Relaxed structures: In0.75Ga0.25As0.8125Sb0.1875/In0.25Al0.75As0.1875Sb0.8125 on InAs(001)

Each layer is strained to the substrate's lattice, and an alloy is one quasirandom cell.

Bulk In0.25Al0.75As0.1875Sb0.8125, strained in its (001) plane (12 Al, 3 As, 4 In and 13 Sb atoms), relaxed in r2SCAN+rVV10:
32
Lattice="8.6069 0 0 0 8.6069 0 0 0 12.4598" pbc="T T T"
Al 4.291 4.452 0.636
Al 0.003 4.354 0.731
Al 4.214 8.467 0.75
In 0.082 8.556 0.84
Sb 2.172 4.402 2.233
Sb 6.431 4.418 2.252
As 2.273 8.493 2.302
Sb 6.346 8.504 2.323
In 2.189 2.072 3.799
Al 2.178 6.541 3.813
In 6.434 2.157 3.92
Al 6.451 6.461 3.942
Sb 0.041 6.493 5.425
Sb 4.28 6.479 5.446
Sb 0.049 2.114 5.609
Sb 4.265 2.117 5.632
Al 4.301 4.347 7.006
Al 0.002 4.364 7.029
Al 0.101 8.536 7.143
Al 4.212 8.547 7.125
Sb 2.175 4.423 8.532
As 2.174 8.473 8.546
Sb 6.426 4.34 8.602
Sb 6.442 8.573 8.608
In 2.172 2.068 10.02
Al 6.424 2.142 10.127
Al 2.263 6.544 10.111
Al 6.321 6.471 10.218
Sb 0.023 6.411 11.549
As 4.257 6.499 11.643
Sb 8.554 2.199 11.679
Sb 4.343 2.121 11.765

A superlattice of the two layers (17 Al, 24 As, 6 Ga, 25 In and 24 Sb atoms), relaxed in r2SCAN:
96
Lattice="8.6069 0 0 0 8.6069 0 0 0 36.7815" pbc="T T T"
In 8.521 4.306 0.702
Ga 4.398 4.311 0.797
In 4.326 8.584 0.822
In 8.59 8.6 0.783
As 6.468 0.082 2.338
As 6.389 4.216 2.288
Sb 2.224 4.325 2.265
As 2.142 8.589 2.287
Ga 6.436 2.128 3.74
In 6.446 6.46 3.76
In 2.149 2.06 3.866
In 2.152 6.55 3.913
As 4.437 2.089 5.228
As 8.457 2.099 5.217
As 4.351 6.517 5.341
As 8.552 6.511 5.335
In 4.384 4.276 6.696
In 8.52 4.275 6.695
In 4.376 0.027 6.907
In 8.522 0.029 6.914
Sb 2.148 4.288 8.303
As 2.157 0.008 8.353
Sb 6.453 4.304 8.536
As 6.436 0.004 8.557
Ga 6.44 2.053 9.946
In 2.169 2.081 9.957
In 2.168 6.519 9.96
Ga 6.44 6.557 9.958
As 8.49 2.094 11.314
As 4.425 2.181 11.38
As 4.437 6.415 11.418
As 8.48 6.512 11.354
Ga 4.471 4.273 12.735
In 8.438 4.281 12.771
In 4.362 0.018 12.92
In 8.538 0.026 12.931
Sb 2.261 4.29 14.141
As 2.149 0.013 14.351
As 6.332 4.197 14.375
As 6.442 0.106 14.523
In 6.401 6.428 15.846
In 2.183 6.476 15.838
In 2.183 2.133 15.883
Ga 6.395 2.17 15.892
As 8.507 2.247 17.254
As 8.604 6.356 17.287
As 4.377 2.138 17.403
As 4.285 6.471 17.431
Al 8.579 4.302 18.635
Al 4.317 4.308 18.683
In 0.046 8.606 18.706
Al 4.238 8.601 18.748
Sb 2.131 4.356 20.166
Sb 6.465 4.373 20.24
As 2.233 8.542 20.207
Sb 6.374 8.548 20.286
Al 2.168 6.548 21.69
In 2.155 2.071 21.767
In 6.471 2.156 21.928
Al 6.459 6.465 21.856
Sb 0.049 6.497 23.338
Sb 4.271 6.484 23.34
Sb 0.063 2.115 23.609
Sb 4.256 2.118 23.569
Al 4.301 4.359 24.925
Al 0.007 4.386 24.968
Al 4.212 8.54 25.04
Al 0.106 8.519 25.082
Sb 6.428 4.346 26.529
Sb 2.181 4.432 26.46
As 2.18 8.47 26.464
Sb 6.441 8.57 26.525
In 2.171 2.066 27.933
Al 6.433 2.139 28.05
Al 2.265 6.554 28.025
Al 6.329 6.478 28.138
Sb 0.034 6.432 29.469
As 4.256 6.507 29.536
Sb 8.563 2.18 29.612
Sb 4.342 2.116 29.674
Al 4.284 4.464 30.97
Al 0.023 4.363 31.084
Al 4.211 8.455 31.111
In 0.096 8.547 31.269
Sb 2.191 4.425 32.591
Sb 6.427 4.445 32.55
As 2.315 8.474 32.717
Sb 6.316 8.485 32.7
In 2.255 2.099 34.153
In 6.391 2.197 34.198
Al 2.224 6.515 34.244
Al 6.429 6.426 34.305
Sb 0.021 6.483 35.745
Sb 0.024 2.12 35.797
Sb 4.328 6.362 35.907
Sb 4.313 2.234 36.008
